Relaxed surfaces of ScZrN2 (P4/mmm)

Miller indices refer to the conventional cell with roughly a = 3.2 Å, c = 4.5 Å. A slab's termination, or an adsorbate's site, needn't be the most stable one. Unless it was free, the lattice is the bulk crystal's, which may come from another functional.

A (110) slab (8 N, 4 Sc and 4 Zr atoms), relaxed in RPBE:
16
Lattice="4.5697 0 0 0 4.5823 0 0 0 21.8735" pbc="T T F"
N 2.285 0 7.494
N 0 2.291 7.51
Sc 0 0 7.592
Zr 2.285 2.291 7.616
N 2.285 2.291 9.728
N 0 0 9.76
Zr 2.285 0 9.838
Sc 0 2.291 9.82
Zr 2.285 2.291 12.035
Sc 0 0 12.054
N 2.285 0 12.146
N 0 2.291 12.113
Zr 2.285 0 14.258
Sc 0 2.291 14.281
N 0 0 14.364
N 2.285 2.291 14.38

A (110) slab with H added as an adsorbate (1 H, 16 N, 8 Sc and 8 Zr atoms), relaxed in RPBE with the first 16 atoms held:
33
Lattice="4.5697 4.5823 0 -4.5697 4.5823 0 0 0 21.8735" pbc="T T F"
N -2.285 4.582 6.244
N 2.285 4.582 6.244
Sc 0 0 6.342
N 0 2.291 6.26
Sc 0 4.582 6.342
N 0 6.873 6.26
Zr -2.285 2.291 6.366
Zr 2.285 2.291 6.366
N 0 0 8.51
N -2.285 2.291 8.478
N 2.285 2.291 8.478
N 0 4.582 8.51
Sc 0 2.291 8.57
Zr -2.285 4.582 8.588
Zr 2.285 4.582 8.588
Sc 0 6.873 8.57
Zr -2.285 2.321 10.808
Sc -4.544 4.583 10.835
Sc -0.025 4.583 10.835
Zr -2.285 6.844 10.808
N 0 2.291 10.873
N -2.285 4.582 10.881
N 2.285 4.583 10.899
N 0 6.874 10.873
Zr 2.284 4.583 13.004
Sc 0 2.292 13.069
N 2.285 2.304 13.103
N 0.017 4.583 13.086
N 4.554 4.583 13.087
Sc 0 6.874 13.069
N 2.285 6.861 13.103
Zr -2.285 4.583 13.255
H -2.279 4.579 15.192

A (110) slab with H added as an adsorbate (1 H, 16 N, 8 Sc and 8 Zr atoms), relaxed in RPBE with the first 16 atoms held:
33
Lattice="4.5697 4.5823 0 -4.5697 4.5823 0 0 0 21.8735" pbc="T T F"
N -2.285 4.582 6.244
N 2.285 4.582 6.244
Sc 0 0 6.342
N 0 2.291 6.26
Sc 0 4.582 6.342
N 0 6.873 6.26
Zr -2.285 2.291 6.366
Zr 2.285 2.291 6.366
N 0 0 8.51
N -2.285 2.291 8.478
N 2.285 2.291 8.478
N 0 4.582 8.51
Sc 0 2.291 8.57
Zr -2.285 4.582 8.588
Zr 2.285 4.582 8.588
Sc 0 6.873 8.57
Sc 0 0.021 10.836
Zr -2.26 2.291 10.809
N 0 2.291 10.813
Zr 2.26 2.291 10.809
Sc 0 4.561 10.836
N -2.285 4.582 10.914
N 2.285 4.582 10.914
N 0 6.873 10.852
Zr -2.285 4.582 13.037
Zr 2.285 4.582 13.037
Sc 0 6.873 13.039
N 0 4.607 13.084
N -2.266 6.873 13.092
N 2.266 6.873 13.092
N 0 9.14 13.084
Sc 0 2.291 13.356
H 0 2.291 15.244

A (110) slab with Cl added as an adsorbate (1 Cl, 16 N, 8 Sc and 8 Zr atoms), relaxed in RPBE with the first 16 atoms held:
33
Lattice="4.5697 4.5823 0 -4.5697 4.5823 0 0 0 21.8735" pbc="T T F"
N -2.285 4.582 6.244
N 2.285 4.582 6.244
Sc 0 0 6.342
N 0 2.291 6.26
Sc 0 4.582 6.342
N 0 6.873 6.26
Zr -2.285 2.291 6.366
Zr 2.285 2.291 6.366
N 0 0 8.51
N -2.285 2.291 8.478
N 2.285 2.291 8.478
N 0 4.582 8.51
Sc 0 2.291 8.57
Zr -2.285 4.582 8.588
Zr 2.285 4.582 8.588
Sc 0 6.873 8.57
Zr -2.285 2.316 10.806
Sc -4.548 4.582 10.834
Sc -0.022 4.582 10.834
Zr -2.285 6.849 10.806
N 0 2.291 10.87
N -2.285 4.582 10.917
N 2.285 4.582 10.897
N 0 6.873 10.87
Zr 2.285 4.582 13.006
Sc 0.001 2.292 13.065
N 2.285 2.308 13.082
N 0.021 4.582 13.067
N 4.551 4.582 13.069
Sc 0 6.873 13.065
N 2.285 6.859 13.084
Zr -2.287 4.58 13.248
Cl -2.278 4.588 15.725

A (110) slab with Cl added as an adsorbate (1 Cl, 16 N, 8 Sc and 8 Zr atoms), relaxed in RPBE with the first 16 atoms held:
33
Lattice="4.5697 4.5823 0 -4.5697 4.5823 0 0 0 21.8735" pbc="T T F"
N -2.285 4.582 6.244
N 2.285 4.582 6.244
Sc 0 0 6.342
N 0 2.291 6.26
Sc 0 4.582 6.342
N 0 6.873 6.26
Zr -2.285 2.291 6.366
Zr 2.285 2.291 6.366
N 0 0 8.51
N -2.285 2.291 8.478
N 2.285 2.291 8.478
N 0 4.582 8.51
Sc 0 2.291 8.57
Zr -2.285 4.582 8.588
Zr 2.285 4.582 8.588
Sc 0 6.873 8.57
Sc 0 0.02 10.836
Zr -2.263 2.291 10.808
N 0 2.291 10.83
Zr 2.263 2.291 10.808
Sc 0 4.562 10.836
N -2.285 4.582 10.915
N 2.285 4.582 10.915
N 0 6.873 10.851
Zr -2.285 4.583 13.037
Zr 2.285 4.582 13.037
Sc 0 6.873 13.04
N 0 4.608 13.073
N -2.266 6.873 13.08
N 2.266 6.873 13.081
N 0 9.139 13.073
Sc 0 2.291 13.36
Cl 0 2.291 15.763
